Relaxed structures from a DFT study of interstitial H in amorphous Ga2O3

They can include metastable forms and reference structures, such as a clean host or a free molecule. Learned potentials proposed many of the starting structures, and made any amorphous part.

A periodic cell (Ga72HO108, charge +1), relaxed in HSE06:
181
Lattice="12.8654 0 0 0 12.8654 0 0 0 12.8654" pbc="T T T"
Ga 8.876 3.368 0.009
O 7.618 4.742 0.016
O 2.222 9.533 0.058
O 4.978 11.198 0.143
O 12.757 12.023 0.06
Ga 10.707 6.212 0.181
O 6.458 7.089 0.259
Ga 5.876 4.266 0.368
Ga 6.815 11.166 0.426
O 12.161 9.282 0.484
O 3.382 0.945 0.565
O 1.781 6.264 0.615
Ga 7.005 1.332 0.734
Ga 1.918 2.043 1.037
Ga 7.967 6.459 0.956
Ga 2.198 8.003 1.031
Ga 11.348 11.178 1.025
O 2.579 3.838 1.115
O 9.794 10.062 1.081
Ga 5.289 8.104 1.19
Ga 4.319 12.422 1.367
O 8.345 2.344 1.46
O 12.778 4.127 1.472
Ga 11.431 1.446 1.734
O 10.559 12.708 1.838
O 5.851 0.524 1.968
O 0.401 1.426 2.027
O 10.995 6.256 1.97
O 3.706 7.707 2.006
Ga 1.469 5.187 2.099
O 6.012 9.478 2.1
O 7.624 11.429 2.109
O 5.47 4.084 2.178
Ga 12.239 8.915 2.331
O 8.351 5.593 2.531
Ga 8.539 9.878 2.49
O 8.376 8.07 2.635
O 1.117 8.338 2.572
O 10.675 2.837 2.683
O 12.228 10.76 2.713
Ga 11.589 4.62 2.837
O 3.753 11.486 2.825
Ga 3.799 3.711 2.946
O 2.692 2.215 3.026
O 5.876 6.707 3.062
Ga 6.791 4.913 3.302
O 3.02 5.371 3.286
Ga 9.911 6.841 3.425
Ga 6.803 12.698 3.432
Ga 9.012 2.472 3.534
O 0.329 5.404 3.592
Ga 9.883 12.34 3.55
Ga 1.092 1.696 3.721
Ga 4.132 6.892 3.685
O 11.163 8.326 3.71
Ga 5.276 9.839 3.716
O 8.502 0.647 3.756
O 7.389 3.243 3.932
O 9.436 10.607 3.971
Ga 1.968 8.873 4.117
O 10.533 5.193 4.236
Ga 7.31 7.412 4.173
O 1.24 0.015 4.349
O 3.814 8.828 4.319
Ga 12.735 11.54 4.342
Ga 2.763 11.877 4.253
O 11.363 0.094 4.471
O 6.068 11.315 4.46
O 1.534 10.521 4.683
O 4.515 3.594 4.761
O 5.894 0.83 4.87
O 12.852 2.516 4.906
O 6.393 8.785 4.946
O 6.981 5.703 5.032
O 9.066 7.544 4.998
Ga 6.073 2.596 5.056
Ga 10.382 9.422 5.077
O 9.947 2.71 5.318
Ga 0.619 6.111 5.275
O 1.665 7.61 5.404
Ga 11.349 1.562 5.627
O 4.117 6.518 5.582
O 11.854 10.508 5.655
Ga 10.617 4.509 5.921
Ga 3.649 4.775 5.92
O 3.643 12.05 5.877
O 1.759 4.706 5.962
Ga 5.525 12.193 6.028
O 12.021 6.279 6.373
Ga 0.731 3.288 6.45
O 6.774 3.193 6.63
Ga 7.55 4.91 6.559
Ga 3.185 7.752 6.651
Ga 6.43 8.959 6.74
O 9.291 5.395 6.825
O 9.757 9.19 6.79
Ga 9.248 7.313 6.897
O 11.866 3.616 7.026
H 6.869 1.015 7.131
O 8.861 12.12 7.137
O 1.576 1.856 7.178
O 6.162 10.714 7.238
Ga 2.551 11.334 7.193
O 11.649 0.751 7.313
O 2.853 9.501 7.329
Ga 12.443 10.443 7.39
O 6.317 0.311 7.501
O 7.496 7.661 7.479
O 4.113 4.45 7.657
O 0.844 11.793 7.674
O 5.016 8.25 7.817
O 0.126 8.756 7.86
O 2.397 6.92 8.148
Ga 12.07 7.03 8.104
Ga 10.2 12.781 8.078
Ga 5.782 3.587 8.213
O 6.729 5.209 8.187
Ga 7.538 11.586 8.249
Ga 2.921 2.402 8.348
O 4.677 2.067 8.462
O 10.317 7.519 8.526
Ga 0.347 0.813 8.562
O 11.006 10.91 8.65
O 3.704 11.639 8.616
Ga 6.166 6.875 8.728
Ga 9.833 9.316 8.729
Ga 4.232 9.752 8.81
Ga 11.651 3.81 8.913
Ga 1.621 8.426 9.046
O 2.12 3.861 9.113
O 12.409 5.491 9.128
Ga 3.129 5.486 9.175
O 8.169 9.997 9.197
O 9.914 3.851 9.289
Ga 5.992 0.98 9.427
O 6.986 2.566 9.357
O 9.605 0.852 9.52
O 2.098 1.079 9.547
O 12.727 2.43 9.508
Ga 8.811 2.565 9.744
O 4.766 6.145 9.812
O 7.257 12.518 9.86
O 2.928 9.209 10.024
O 0.311 7.718 10.12
Ga 3.202 12.577 10.11
O 12.446 12.794 10.154
O 5.285 10.181 10.309
O 6.733 7.632 10.356
Ga 6.94 9.45 10.501
Ga 11.411 11.237 10.497
Ga 1.41 2.889 10.619
O 4.686 0.636 10.743
Ga 0.386 5.947 10.761
O 2.261 5.875 10.85
O 10.431 9.22 10.882
O 0.02 10.184 10.887
Ga 8.718 0.131 11.144
O 8.666 2.101 11.55
O 3.15 3.221 11.453
O 0.324 4.212 11.482
Ga 5.34 6.879 11.48
Ga 12.141 8.551 11.491
O 2.676 11.537 11.488
O 10.159 11.91 11.636
Ga 3.84 9.962 11.715
Ga 12.505 0.681 11.829
Ga 4.22 1.869 12.019
O 12.063 6.756 12.034
O 1.075 1.778 12.181
O 7.622 9.85 12.181
Ga 1.125 10.807 12.214
O 4.479 8.323 12.319
Ga 2.851 4.947 12.366
O 4.658 5.359 12.448
Ga 9.346 9.175 12.395
O 7.483 12.762 12.569
O 5.815 2.488 12.691
Ga 12.075 3.578 12.731
O 10.402 4.409 12.703
O 11.372 1.849 12.771
O 9.272 7.329 12.808

A periodic cell (Ga72HO108, charge +1), relaxed in r2SCAN:
181
Lattice="12.8654 0 0 0 12.8654 0 0 0 12.8654" pbc="T T T"
Ga 8.875 3.387 0.011
O 7.61 4.758 0.027
O 2.211 9.581 0.098
O 12.758 12.046 0.051
Ga 10.723 6.211 0.181
O 4.97 11.23 0.182
O 6.463 7.126 0.295
Ga 5.861 4.274 0.375
O 12.08 9.31 0.422
O 3.394 0.964 0.535
Ga 6.807 11.178 0.47
O 1.788 6.263 0.6
Ga 6.998 1.353 0.753
Ga 11.239 11.237 0.905
Ga 1.921 2.049 1.006
Ga 7.974 6.465 0.968
Ga 2.199 8.005 0.994
O 2.574 3.838 1.104
O 9.731 10.064 1.106
Ga 5.29 8.08 1.294
Ga 4.304 12.467 1.395
O 8.341 2.372 1.482
O 12.778 4.13 1.467
Ga 11.431 1.438 1.725
O 10.478 12.741 1.795
O 5.827 0.574 1.999
O 0.406 1.428 2.005
O 10.981 6.227 1.974
Ga 1.466 5.191 2.097
O 3.654 7.763 2.069
O 5.462 4.069 2.185
O 6.001 9.505 2.162
O 7.588 11.458 2.17
Ga 12.185 8.972 2.271
O 1.057 8.357 2.494
Ga 8.47 9.876 2.511
O 8.341 5.593 2.555
O 8.358 8.058 2.602
O 10.672 2.836 2.673
O 12.146 10.806 2.653
Ga 11.588 4.593 2.847
O 3.743 11.507 2.847
O 2.706 2.203 3.034
Ga 3.798 3.71 2.975
O 5.828 6.71 3.021
Ga 6.77 4.909 3.312
O 3.009 5.376 3.288
Ga 9.93 6.828 3.434
Ga 8.979 2.461 3.48
Ga 9.832 12.323 3.514
Ga 6.759 12.74 3.47
O 0.312 5.398 3.593
Ga 1.083 1.72 3.708
Ga 4.1 6.905 3.714
O 11.16 8.336 3.676
O 8.464 0.648 3.768
Ga 5.23 9.898 3.771
O 7.388 3.259 3.935
Ga 1.936 8.897 4.011
O 9.357 10.601 4.017
Ga 7.31 7.402 4.112
O 1.188 0.035 4.347
O 10.55 5.185 4.265
Ga 12.689 11.545 4.289
Ga 2.709 11.896 4.254
O 11.328 0.098 4.407
O 3.765 8.877 4.365
O 5.989 11.399 4.549
O 1.482 10.525 4.638
O 4.513 3.652 4.793
O 5.84 0.95 4.885
O 12.818 2.541 4.875
O 6.35 8.74 4.894
O 6.948 5.753 5.03
O 9.084 7.568 4.984
Ga 6.109 2.697 5.139
Ga 10.373 9.4 5.065
O 9.905 2.641 5.293
Ga 0.514 6.13 5.277
O 1.579 7.63 5.3
Ga 11.342 1.527 5.593
O 4.082 6.57 5.615
O 11.81 10.535 5.627
Ga 10.484 4.371 5.896
O 3.572 12.081 5.888
O 1.723 4.755 5.982
Ga 3.625 4.808 5.96
Ga 5.419 12.442 6.047
H 7.628 10.68 6.093
Ga 0.698 3.313 6.431
O 11.986 6.416 6.42
Ga 2.988 7.764 6.556
O 6.799 3.367 6.653
Ga 7.482 5.132 6.673
Ga 6.517 8.735 6.695
O 9.294 5.378 6.829
O 9.776 9.177 6.809
O 7.013 10.488 6.818
Ga 9.386 7.275 6.884
O 11.829 3.637 7.001
O 1.559 1.875 7.139
O 8.92 12.274 7.141
Ga 2.522 11.292 7.196
O 11.686 0.773 7.292
O 2.889 9.463 7.327
O 7.542 7.395 7.394
Ga 12.399 10.476 7.366
O 0.825 11.806 7.65
O 4.154 4.544 7.692
O 6.058 12.644 7.735
O 0.15 8.821 7.83
O 5.231 8.415 7.982
O 2.357 6.939 8.125
Ga 10.251 12.852 8.13
Ga 5.804 3.565 8.232
Ga 12.096 7.052 8.184
O 4.685 2.028 8.265
Ga 2.93 2.397 8.3
Ga 7.624 11.658 8.264
O 6.745 5.189 8.387
Ga 0.373 0.815 8.527
O 10.322 7.516 8.581
O 10.986 10.922 8.664
O 3.631 11.543 8.651
Ga 9.821 9.31 8.768
Ga 11.606 3.774 8.895
Ga 6.204 6.883 8.85
Ga 4.18 9.699 8.916
Ga 1.585 8.452 9.048
O 2.139 3.86 9.086
O 12.383 5.433 9.136
Ga 3.137 5.515 9.16
O 8.159 10.007 9.226
Ga 5.984 0.866 9.292
O 6.956 2.476 9.338
O 9.862 3.813 9.252
O 2.113 1.079 9.507
O 12.723 2.421 9.501
O 9.727 0.865 9.63
Ga 8.771 2.523 9.748
O 4.717 6.273 9.859
O 7.37 12.536 9.928
O 0.206 7.676 10.015
O 2.879 9.147 10.097
Ga 3.195 12.568 10.103
O 12.475 12.773 10.131
O 6.777 7.661 10.449
O 5.249 10.21 10.39
Ga 6.924 9.498 10.53
Ga 11.43 11.233 10.499
Ga 1.425 2.887 10.588
O 4.692 0.644 10.67
Ga 0.372 5.918 10.742
O 2.245 5.897 10.829
O 10.403 9.236 10.879
O 0.041 10.153 10.859
Ga 8.754 0.133 11.21
O 3.176 3.232 11.421
O 0.37 4.205 11.506
Ga 5.323 6.932 11.544
Ga 12.109 8.543 11.465
O 2.672 11.561 11.509
O 8.64 2.106 11.578
O 10.241 11.906 11.745
Ga 12.508 0.691 11.797
Ga 3.85 10.01 11.82
Ga 4.247 1.867 11.969
O 12.096 6.76 12.044
O 1.096 1.766 12.145
O 7.606 9.873 12.218
Ga 1.108 10.823 12.208
Ga 2.838 4.947 12.347
O 4.436 8.339 12.417
Ga 9.323 9.163 12.413
O 4.645 5.384 12.472
O 7.517 12.763 12.638
O 5.824 2.497 12.681
Ga 12.081 3.574 12.724
O 10.409 4.415 12.672
O 11.371 1.849 12.755
O 9.279 7.318 12.797

A periodic cell (Ga72HO108, charge +1), relaxed in HSE06:
181
Lattice="12.8654 0 0 0 12.8654 0 0 0 12.8654" pbc="T T T"
Ga 8.859 3.395 0.004
O 12.758 12.035 0.041
O 7.603 4.767 0.06
O 2.211 9.572 0.091
Ga 10.705 6.211 0.181
O 4.975 11.238 0.178
O 6.443 7.115 0.312
Ga 5.855 4.28 0.39
O 12.09 9.3 0.441
O 3.397 0.972 0.531
Ga 6.811 11.191 0.458
O 1.782 6.265 0.604
Ga 6.995 1.355 0.748
Ga 11.28 11.221 0.943
Ga 1.92 2.055 0.989
Ga 7.964 6.49 0.989
Ga 2.195 8.005 1
O 2.556 3.841 1.1
O 9.748 10.081 1.096
Ga 5.275 8.092 1.29
Ga 4.303 12.471 1.39
O 8.339 2.371 1.471
O 12.765 4.132 1.46
Ga 11.438 1.445 1.718
O 10.518 12.733 1.814
O 5.837 0.561 1.99
O 0.412 1.442 1.997
O 10.961 6.215 1.973
Ga 1.464 5.186 2.091
O 3.651 7.737 2.058
O 5.457 4.076 2.199
O 5.97 9.505 2.166
O 7.581 11.438 2.162
Ga 12.196 8.956 2.283
O 1.068 8.363 2.505
Ga 8.501 9.885 2.502
O 8.328 5.627 2.579
O 8.345 8.079 2.602
O 10.67 2.828 2.673
O 12.167 10.789 2.67
Ga 11.586 4.593 2.841
O 3.721 11.536 2.835
O 2.704 2.216 3.035
Ga 3.798 3.712 2.993
O 5.825 6.707 3.037
Ga 6.764 4.916 3.325
O 3.006 5.371 3.287
Ga 9.924 6.812 3.44
Ga 8.975 2.452 3.469
Ga 9.848 12.329 3.522
Ga 6.761 12.726 3.461
O 0.312 5.395 3.585
O 8.468 0.639 3.746
Ga 1.089 1.714 3.698
Ga 4.097 6.901 3.712
O 11.149 8.33 3.668
Ga 5.248 9.877 3.788
O 7.395 3.264 3.933
Ga 1.944 8.903 4.019
O 9.38 10.605 4.006
Ga 7.309 7.402 4.111
O 1.189 0.03 4.329
O 10.56 5.174 4.266
O 3.769 8.866 4.343
Ga 12.701 11.536 4.303
Ga 2.714 11.903 4.254
O 11.334 0.076 4.435
O 5.975 11.402 4.544
O 1.498 10.528 4.644
O 4.513 3.65 4.804
O 5.862 0.951 4.88
O 12.829 2.522 4.878
O 6.357 8.734 4.912
O 6.941 5.756 5.038
O 9.081 7.554 4.976
Ga 6.116 2.699 5.135
Ga 10.384 9.4 5.059
O 9.913 2.624 5.287
Ga 0.518 6.126 5.269
O 1.573 7.633 5.299
Ga 11.353 1.52 5.593
O 4.058 6.57 5.614
O 11.832 10.508 5.633
Ga 10.471 4.351 5.889
O 3.573 12.092 5.888
O 1.721 4.748 5.977
Ga 3.623 4.809 5.966
Ga 5.417 12.452 6.039
H 7.647 10.683 6.129
Ga 0.697 3.309 6.426
O 12.002 6.429 6.415
O 6.793 3.377 6.647
Ga 2.966 7.755 6.561
Ga 7.479 5.14 6.676
Ga 6.531 8.735 6.709
O 9.293 5.373 6.815
O 9.759 9.174 6.787
O 7.007 10.491 6.827
Ga 9.385 7.27 6.874
O 11.83 3.645 6.991
O 1.556 1.882 7.147
Ga 2.537 11.283 7.194
O 8.924 12.254 7.157
O 11.686 0.771 7.294
O 2.928 9.46 7.306
O 7.552 7.392 7.398
Ga 12.418 10.466 7.373
O 0.838 11.794 7.641
O 4.153 4.557 7.695
O 6.058 12.657 7.723
O 0.169 8.814 7.849
O 5.259 8.415 8.005
O 2.36 6.939 8.138
Ga 10.251 12.857 8.128
Ga 5.798 3.573 8.222
Ga 12.099 7.055 8.174
O 4.68 2.04 8.26
Ga 2.924 2.382 8.312
Ga 7.613 11.666 8.271
O 6.735 5.195 8.381
Ga 0.372 0.818 8.53
O 10.332 7.538 8.557
Ga 9.812 9.324 8.735
O 10.994 10.91 8.658
O 3.635 11.531 8.652
Ga 11.612 3.784 8.886
Ga 6.202 6.882 8.863
Ga 4.184 9.689 8.914
O 2.159 3.85 9.099
O 12.385 5.445 9.131
Ga 1.585 8.43 9.076
Ga 3.139 5.511 9.168
O 8.158 10.009 9.229
Ga 5.981 0.881 9.28
O 6.952 2.489 9.326
O 9.874 3.816 9.252
O 2.111 1.062 9.5
O 12.731 2.43 9.483
O 9.701 0.882 9.605
Ga 8.765 2.54 9.738
O 4.715 6.273 9.87
O 7.358 12.551 9.921
O 0.204 7.677 10.038
O 2.88 9.15 10.09
Ga 3.201 12.561 10.099
O 12.46 12.779 10.126
O 5.252 10.196 10.39
O 6.775 7.654 10.461
Ga 6.926 9.488 10.531
Ga 11.422 11.229 10.497
Ga 1.415 2.894 10.591
O 4.684 0.663 10.655
Ga 0.358 5.917 10.749
O 2.23 5.879 10.832
O 10.405 9.238 10.892
O 0.03 10.155 10.871
Ga 8.748 0.148 11.193
O 3.16 3.228 11.438
O 0.338 4.199 11.492
Ga 12.101 8.545 11.476
O 2.678 11.552 11.501
O 8.636 2.123 11.565
Ga 5.321 6.929 11.552
O 10.224 11.925 11.705
Ga 12.503 0.684 11.795
Ga 3.86 10.013 11.819
Ga 4.248 1.874 11.966
O 12.075 6.758 12.045
O 1.089 1.761 12.136
O 7.609 9.876 12.216
Ga 1.116 10.817 12.2
Ga 2.836 4.948 12.352
O 4.443 8.345 12.412
Ga 9.325 9.175 12.413
O 4.642 5.375 12.468
O 7.519 12.773 12.631
O 5.817 2.504 12.692
Ga 12.063 3.579 12.722
O 10.395 4.416 12.675
O 11.377 1.848 12.754
O 9.271 7.331 12.816

A periodic cell (Ga72HO108, charge +1), relaxed in r2SCAN:
181
Lattice="12.8654 0 0 0 12.8654 0 0 0 12.8654" pbc="T T T"
O 2.223 9.555 0.044
O 12.753 12.029 0.092
Ga 10.758 6.229 0.195
O 5.016 11.194 0.161
Ga 5.841 4.229 0.324
O 6.456 7.098 0.257
Ga 6.852 11.197 0.416
O 3.365 0.929 0.512
O 1.766 6.286 0.626
O 12.182 9.276 0.572
Ga 7.016 1.346 0.737
Ga 7.955 6.342 0.825
Ga 1.881 2.019 0.952
Ga 2.188 8.032 1.026
O 2.518 3.821 1.099
Ga 11.399 11.14 1.092
Ga 5.3 8.118 1.221
O 9.79 10.076 1.172
O 8.367 2.372 1.443
Ga 4.34 12.443 1.351
O 12.748 4.167 1.479
Ga 11.431 1.465 1.735
O 10.577 12.711 1.809
O 5.85 0.565 1.968
O 0.398 1.451 2.021
O 11.028 6.312 1.99
O 3.688 7.773 2.023
O 5.459 4.024 2.138
Ga 1.445 5.201 2.106
O 7.596 11.461 2.148
O 6.078 9.438 2.194
Ga 12.26 8.863 2.387
O 8.312 5.607 2.481
Ga 8.487 9.908 2.549
O 1.143 8.341 2.619
O 10.681 2.855 2.702
O 8.409 8.1 2.775
O 12.209 10.726 2.819
Ga 3.79 3.691 2.932
Ga 11.591 4.638 2.871
O 3.847 11.511 2.857
O 2.731 2.18 3.012
O 5.796 6.657 2.975
Ga 6.757 4.858 3.25
O 3.001 5.356 3.253
Ga 9.857 6.842 3.37
Ga 9 2.484 3.499
Ga 9.882 12.394 3.502
Ga 6.773 12.723 3.458
O 0.308 5.44 3.628
Ga 1.105 1.775 3.704
Ga 4.069 6.894 3.666
O 8.489 0.67 3.766
O 11.145 8.309 3.776
Ga 5.302 9.904 3.781
O 7.384 3.233 3.913
O 9.466 10.676 3.98
Ga 7.147 7.345 4.078
Ga 2.018 8.926 4.148
O 10.479 5.213 4.239
O 1.285 0.095 4.347
Ga 12.813 11.637 4.347
Ga 2.822 11.964 4.253
O 11.382 0.136 4.423
O 3.861 8.859 4.353
O 6.135 11.342 4.592
O 4.507 3.611 4.748
O 1.593 10.593 4.677
O 5.805 0.88 4.805
O 12.835 2.576 4.884
O 6.873 5.664 4.984
O 6.462 8.779 4.959
Ga 10.642 9.645 4.982
Ga 6.072 2.613 5.08
O 8.905 7.272 5.055
H 8.908 8.24 5.173
O 9.921 2.697 5.313
Ga 0.593 6.18 5.319
O 1.693 7.65 5.419
O 4.111 6.515 5.541
Ga 11.357 1.578 5.609
O 11.965 10.654 5.737
Ga 10.553 4.451 5.899
Ga 3.638 4.782 5.91
O 3.662 12.16 5.882
O 1.741 4.75 5.976
Ga 5.526 12.358 6.084
O 12.012 6.404 6.43
O 9.66 9.103 6.425
Ga 0.708 3.333 6.455
Ga 7.498 4.955 6.538
O 6.783 3.237 6.614
Ga 3.24 7.754 6.678
Ga 6.404 8.826 6.763
O 9.274 5.337 6.869
O 11.832 3.647 7.018
Ga 9.321 7.202 7.062
O 1.513 1.873 7.172
Ga 2.63 11.37 7.191
O 11.614 0.722 7.27
O 3.006 9.552 7.276
O 8.976 11.591 7.383
O 7.557 7.615 7.527
O 5.982 10.473 7.458
Ga 12.601 10.51 7.472
O 6.382 0.123 7.561
O 4.107 4.49 7.656
O 0.937 11.883 7.686
O 4.996 8.05 7.79
O 0.294 8.825 7.825
Ga 10.188 12.742 8.073
Ga 5.755 3.568 8.175
O 6.736 5.189 8.202
O 2.39 6.921 8.153
Ga 12.12 7.171 8.174
Ga 9.656 9.705 8.203
O 4.643 2.018 8.261
Ga 2.895 2.407 8.317
Ga 7.368 11.55 8.339
O 10.38 7.851 8.462
Ga 0.321 0.823 8.563
O 11.109 10.901 8.628
O 3.74 11.699 8.627
Ga 4.408 9.834 8.717
Ga 6.138 6.812 8.774
Ga 11.591 3.842 8.911
O 2.09 3.862 9.106
O 12.318 5.535 9.145
Ga 1.704 8.443 9.086
Ga 3.115 5.477 9.172
O 8.153 9.971 9.241
Ga 5.981 0.935 9.255
O 9.853 3.915 9.302
O 9.539 0.917 9.389
O 6.894 2.583 9.363
O 12.652 2.442 9.5
O 2.071 1.125 9.56
Ga 8.726 2.61 9.663
O 4.754 6.07 9.865
O 7.263 12.536 9.943
O 3.053 9.239 9.967
O 0.285 7.736 10.056
Ga 3.19 12.614 10.097
O 12.446 12.747 10.105
O 5.358 10.178 10.333
O 6.718 7.573 10.392
Ga 6.986 9.379 10.548
Ga 11.395 11.132 10.522
Ga 1.364 2.842 10.605
O 4.694 0.678 10.652
Ga 0.373 5.954 10.737
O 2.246 5.911 10.848
O 0.111 10.186 10.895
Ga 8.717 0.192 11.105
O 10.534 9.37 11.102
O 8.659 2.123 11.483
O 3.102 3.195 11.46
O 0.346 4.229 11.489
Ga 5.295 6.865 11.507
Ga 12.201 8.586 11.544
O 2.731 11.565 11.494
O 10.306 12.17 11.603
Ga 3.874 9.959 11.66
Ga 12.279 0.628 11.79
Ga 4.23 1.857 11.962
O 12.117 6.79 12.055
O 0.924 1.753 12.16
O 7.649 9.832 12.234
Ga 1.171 10.886 12.22
O 4.469 8.329 12.348
Ga 2.795 4.935 12.36
O 4.607 5.359 12.496
Ga 9.37 9.166 12.495
O 7.569 12.777 12.613
O 5.819 2.462 12.655
Ga 12.091 3.568 12.724
O 10.415 4.442 12.697
O 11.27 1.891 12.785
Ga 8.921 3.344 12.823
O 7.596 4.69 12.799
O 9.287 7.309 12.823

A periodic cell (Ga72HO108, charge +1), relaxed in HSE06:
181
Lattice="12.8654 0 0 0 12.8654 0 0 0 12.8654" pbc="T T T"
O 2.217 9.545 0.039
O 12.755 12.026 0.084
Ga 10.739 6.231 0.2
O 5.022 11.202 0.162
Ga 5.83 4.227 0.34
O 6.436 7.094 0.269
Ga 6.854 11.202 0.408
O 3.368 0.934 0.513
O 1.759 6.29 0.63
O 12.189 9.276 0.587
Ga 7.014 1.342 0.732
Ga 7.939 6.35 0.829
Ga 1.882 2.026 0.933
Ga 2.182 8.033 1.036
O 2.498 3.825 1.096
Ga 11.419 11.14 1.103
Ga 5.285 8.132 1.216
O 9.803 10.088 1.165
Ga 4.34 12.444 1.349
O 8.36 2.372 1.431
O 12.731 4.177 1.468
Ga 11.439 1.477 1.723
O 10.609 12.715 1.824
O 5.86 0.551 1.96
O 0.404 1.474 2.01
O 11.007 6.305 1.993
O 3.684 7.753 2.014
Ga 1.441 5.197 2.099
O 7.591 11.443 2.143
O 5.454 4.033 2.152
O 6.059 9.432 2.201
Ga 12.268 8.869 2.399
O 8.297 5.638 2.49
Ga 8.518 9.918 2.547
O 1.147 8.352 2.631
O 10.678 2.851 2.697
O 8.413 8.122 2.797
O 12.217 10.726 2.827
O 3.83 11.529 2.849
Ga 11.587 4.646 2.866
O 2.73 2.197 3.02
Ga 3.789 3.697 2.952
O 5.795 6.658 2.992
O 2.997 5.357 3.249
Ga 6.754 4.873 3.258
Ga 9.852 6.843 3.377
Ga 6.78 12.713 3.449
Ga 8.999 2.479 3.487
Ga 9.901 12.402 3.507
O 0.31 5.432 3.621
O 8.496 0.665 3.744
Ga 1.11 1.768 3.694
Ga 4.067 6.893 3.664
O 11.137 8.316 3.769
Ga 5.312 9.889 3.793
O 7.395 3.247 3.907
O 9.484 10.687 3.977
Ga 7.149 7.355 4.079
O 10.482 5.209 4.238
Ga 2.022 8.926 4.162
Ga 2.82 11.964 4.249
O 1.281 0.085 4.319
O 3.861 8.851 4.331
Ga 12.818 11.625 4.359
O 11.386 0.115 4.451
O 6.115 11.351 4.588
O 1.601 10.593 4.684
O 5.829 0.894 4.793
O 4.511 3.617 4.758
O 12.845 2.552 4.889
O 6.877 5.674 4.99
O 6.459 8.778 4.974
Ga 10.64 9.643 4.985
Ga 6.083 2.628 5.07
O 8.909 7.269 5.061
H 8.914 8.232 5.188
O 9.929 2.68 5.305
Ga 0.606 6.172 5.311
O 1.695 7.648 5.425
O 4.093 6.517 5.54
Ga 11.365 1.568 5.61
O 11.981 10.622 5.742
Ga 10.536 4.43 5.888
Ga 3.64 4.785 5.921
O 3.656 12.173 5.878
O 1.744 4.738 5.97
Ga 5.514 12.392 6.061
Ga 0.708 3.327 6.448
O 12.033 6.414 6.417
O 9.639 9.111 6.415
Ga 7.492 4.969 6.545
O 6.781 3.251 6.605
Ga 3.236 7.748 6.691
Ga 6.403 8.809 6.777
O 9.272 5.334 6.859
O 11.837 3.664 7.006
Ga 9.316 7.198 7.064
O 1.512 1.876 7.177
Ga 2.637 11.362 7.188
O 11.61 0.725 7.275
O 3.037 9.553 7.255
O 8.978 11.592 7.402
O 7.559 7.602 7.533
O 5.993 10.442 7.489
Ga 12.608 10.496 7.482
O 6.363 0.102 7.554
O 4.117 4.503 7.661
O 0.942 11.869 7.677
O 5 8.031 7.796
O 0.303 8.817 7.862
Ga 12.123 7.169 8.145
Ga 10.191 12.744 8.082
O 4.643 2.022 8.249
Ga 5.755 3.568 8.165
O 6.732 5.188 8.207
O 2.397 6.918 8.169
Ga 9.65 9.714 8.191
Ga 2.894 2.384 8.325
Ga 7.361 11.541 8.339
O 10.392 7.859 8.433
Ga 0.32 0.826 8.562
O 11.111 10.895 8.625
O 3.735 11.691 8.626
Ga 4.418 9.832 8.71
Ga 6.133 6.803 8.787
Ga 11.603 3.859 8.9
O 2.117 3.847 9.115
O 12.327 5.557 9.139
Ga 1.708 8.42 9.118
Ga 5.982 0.938 9.241
Ga 3.121 5.469 9.181
O 8.16 9.967 9.247
O 6.9 2.58 9.342
O 9.87 3.908 9.298
O 9.522 0.922 9.378
O 12.667 2.456 9.475
O 2.07 1.11 9.555
Ga 8.729 2.616 9.654
O 4.751 6.069 9.879
O 7.258 12.542 9.93
O 3.059 9.246 9.955
O 0.311 7.743 10.111
Ga 3.194 12.606 10.094
O 12.43 12.758 10.098
O 5.36 10.165 10.333
O 6.713 7.571 10.399
Ga 6.99 9.374 10.546
Ga 11.389 11.132 10.522
O 4.686 0.695 10.635
Ga 1.359 2.85 10.604
Ga 0.363 5.958 10.749
O 2.235 5.883 10.852
O 0.1 10.196 10.907
Ga 8.711 0.199 11.093
O 10.54 9.368 11.118
O 8.655 2.134 11.473
O 3.091 3.189 11.479
O 0.308 4.22 11.468
Ga 5.293 6.864 11.516
O 2.736 11.556 11.488
Ga 12.202 8.59 11.561
Ga 3.875 9.954 11.647
O 10.292 12.171 11.579
Ga 12.293 0.628 11.786
Ga 4.229 1.856 11.96
O 0.933 1.745 12.145
O 12.092 6.787 12.059
O 7.652 9.834 12.231
Ga 1.176 10.881 12.217
O 4.47 8.334 12.343
Ga 2.797 4.935 12.367
O 4.606 5.351 12.495
Ga 9.37 9.173 12.496
O 7.569 12.78 12.605
O 5.811 2.463 12.666
Ga 12.067 3.583 12.72
O 10.393 4.445 12.703
O 11.286 1.892 12.777
Ga 8.899 3.352 12.814
O 7.581 4.695 12.818
O 9.274 7.318 12.841
